Relaxed structures: Fm-3m KCl(100) on P63/mmc SrCuAs(10-12)

5 cells of KCl(100) on 2 of SrCuAs(10-12), with [011] along [1-210]; the film is strained by +1.9% and −3.9% in the plane and +0.4% along its normal. The learned potential PET-MAD placed the film on the substrate, for up to three pairs of terminations. DFT then relaxed up to 6 Å on each side of the interface, with the rest of the substrate held and the rest of the film rigid, and the same atoms of each slab alone.

The interface (32 As, 30 Cl, 32 Cu, 30 K and 32 Sr atoms), relaxed in r2SCAN+rVV10:
156
Lattice="4.242 0 0 0 22.4894 0 0 0 51.84" pbc="T T F"
As 0 8.104 6.518
As 0 19.348 6.518
Cu 2.117 2.64 6.701
Sr 2.119 5.862 6.74
Cu 2.117 13.885 6.701
Sr 2.119 17.107 6.74
Sr 4.236 11.199 6.923
Sr 4.236 22.444 6.923
As 4.236 3.276 7.242
As 4.236 14.521 7.242
Cu 2.12 8.893 7.327
Cu 2.12 20.138 7.327
Cu 4.242 4.893 9.122
Cu 4.242 16.138 9.122
As 2.121 10.558 9.174
As 2.121 21.803 9.174
Sr 2.118 2.48 9.712
Sr 4.24 8.094 9.651
Sr 2.118 13.724 9.712
Sr 4.24 19.339 9.651
Cu 4.241 0.075 10.103
As 2.119 5.656 10.069
Cu 4.241 11.32 10.103
As 2.119 16.9 10.069
As 0 1.654 11.949
Cu 2.121 7.276 11.949
As 0 12.899 11.949
Cu 2.121 18.521 11.949
Sr 0 4.865 12.412
Sr 2.121 10.488 12.412
Sr 0 16.11 12.412
Sr 2.121 21.732 12.412
Cu 2.121 2.454 12.876
As 0 8.076 12.876
Cu 2.121 13.699 12.876
As 0 19.321 12.876
As 2.121 4.054 14.73
Cu 0 9.677 14.73
As 2.121 15.299 14.73
Cu 0 20.921 14.73
Sr 0 1.643 15.193
Sr 2.121 7.266 15.193
Sr 0 12.888 15.193
Sr 2.121 18.51 15.193
Cu 0 4.854 15.657
As 2.121 10.477 15.657
Cu 0 16.099 15.657
As 2.121 21.721 15.657
Cu 2.121 0.832 17.511
As 0 6.455 17.511
Cu 2.121 12.077 17.511
As 0 17.699 17.511
Sr 2.121 4.043 17.974
Sr 0 9.666 17.974
Sr 2.121 15.288 17.974
Sr 0 20.911 17.974
As 0 1.632 18.438
Cu 2.121 7.255 18.438
As 0 12.877 18.438
Cu 2.121 18.5 18.438
Cu 0 3.233 20.292
As 2.121 8.855 20.292
Cu 0 14.477 20.292
As 2.121 20.1 20.292
Sr 2.121 0.822 20.755
Sr 0 6.444 20.755
Sr 2.121 12.066 20.755
Sr 0 17.689 20.755
As 2.121 4.033 21.219
Cu 0 9.655 21.219
As 2.121 15.278 21.219
Cu 0 20.9 21.219
As 0 0.034 23.06
Cu 2.122 5.587 23.075
As 0.001 11.273 23.116
Cu 2.121 16.841 23.091
Sr 0.001 3.168 23.497
Sr 0.001 14.471 23.487
Sr 2.121 20.069 23.469
Sr 2.122 8.817 23.573
Cu 2.122 0.755 24.035
As 0.001 6.35 24.015
Cu 2.122 12.037 24.048
As 0 17.599 23.999
Cu 0 19.302 25.757
As 2.122 2.374 25.901
Cu 0.001 7.995 25.893
As 2.122 13.696 25.919
Sr 2.122 5.633 26.221
Sr 2.121 17.051 26.332
Sr 0.002 11.098 26.434
Sr 0.001 22.339 26.409
Cu 0.001 14.232 26.539
As 2.121 20.17 26.49
Cu 0.001 2.984 26.617
As 2.122 8.803 26.718
Cl 0.004 4.594 28.651
Cl 0.003 17.025 28.796
K 2.126 2.107 29.323
K 2.124 14.745 29.384
K 2.136 19.881 29.55
Cl 0.004 12.608 29.57
Cl 0.007 22.334 29.58
K 2.125 6.677 29.658
K 2.125 10.5 29.803
Cl 0.004 8.543 30.191
Cl 2.128 1.868 32.644
Cl 2.128 15.251 32.642
K 0.007 12.956 32.731
K 0.007 17.455 32.71
Cl 2.128 19.743 32.701
K 0.007 22.08 32.686
K 0.007 4.066 32.831
Cl 2.128 6.211 32.819
Cl 2.128 10.78 32.92
K 0.007 8.524 33.016
K 2.129 1.775 35.926
Cl 0.008 4.024 35.926
K 2.129 6.273 35.926
Cl 0.008 8.521 35.926
K 2.129 10.77 35.926
Cl 0.008 13.019 35.926
K 2.129 15.268 35.926
Cl 0.008 17.517 35.926
K 2.129 19.766 35.926
Cl 0.008 22.015 35.926
Cl 2.129 1.775 39.06
K 0.008 4.024 39.06
Cl 2.129 6.273 39.06
K 0.008 8.521 39.06
Cl 2.129 10.77 39.06
K 0.008 13.019 39.06
Cl 2.129 15.268 39.06
K 0.008 17.517 39.06
Cl 2.129 19.766 39.06
K 0.008 22.015 39.06
K 2.136 1.779 42.189
Cl 0.012 4.028 42.189
K 2.136 6.277 42.189
Cl 0.012 8.526 42.189
K 2.136 10.775 42.189
Cl 0.012 13.024 42.189
K 2.136 15.273 42.189
Cl 0.012 17.521 42.189
K 2.136 19.771 42.189
Cl 0.012 22.019 42.189
Cl 2.129 1.776 45.315
K 0.009 4.025 45.291
Cl 2.129 6.274 45.315
K 0.009 8.523 45.291
Cl 2.129 10.772 45.315
K 0.009 13.02 45.291
Cl 2.129 15.27 45.315
K 0.009 17.518 45.291
Cl 2.129 19.768 45.315
K 0.009 22.016 45.291

The strained slab of Fm-3m KCl(100) alone (30 Cl and 30 K atoms), relaxed in r2SCAN+rVV10:
60
Lattice="4.242 0 0 0 22.4894 0 0 0 28.8" pbc="T T F"
K 2.128 1.785 6.614
Cl 0.004 4.037 6.583
K 2.126 6.286 6.611
Cl 0.006 8.533 6.576
K 2.126 10.781 6.611
Cl 0.004 13.028 6.589
K 2.126 15.274 6.613
Cl 0.003 17.528 6.593
K 2.129 19.778 6.616
Cl 0.005 22.028 6.589
Cl 2.129 1.787 9.711
K 0.009 4.033 9.7
Cl 2.129 6.286 9.708
K 0.009 8.531 9.7
Cl 2.128 10.78 9.708
K 0.013 13.028 9.709
Cl 2.13 15.277 9.712
K 0.012 17.529 9.705
Cl 2.13 19.776 9.71
K 0.011 22.025 9.707
K 2.134 1.778 12.835
Cl 0.013 4.027 12.835
K 2.134 6.276 12.835
Cl 0.013 8.525 12.835
K 2.134 10.774 12.835
Cl 0.013 13.023 12.835
K 2.134 15.272 12.835
Cl 0.013 17.521 12.835
K 2.134 19.77 12.835
Cl 0.013 22.019 12.835
Cl 2.134 1.778 15.969
K 0.013 4.027 15.969
Cl 2.134 6.276 15.969
K 0.013 8.525 15.969
Cl 2.134 10.774 15.969
K 0.013 13.023 15.969
Cl 2.134 15.272 15.969
K 0.013 17.521 15.969
Cl 2.134 19.77 15.969
K 0.013 22.019 15.969
K 2.141 1.783 19.098
Cl 0.017 4.031 19.098
K 2.141 6.281 19.098
Cl 0.017 8.529 19.098
K 2.141 10.779 19.098
Cl 0.017 13.027 19.098
K 2.141 15.277 19.098
Cl 0.017 17.525 19.098
K 2.141 19.774 19.098
Cl 0.017 22.023 19.098
Cl 2.134 1.78 22.224
K 0.014 4.028 22.199
Cl 2.134 6.277 22.224
K 0.014 8.526 22.199
Cl 2.134 10.775 22.224
K 0.014 13.024 22.199
Cl 2.134 15.273 22.224
K 0.014 17.522 22.199
Cl 2.134 19.771 22.224
K 0.014 22.02 22.199
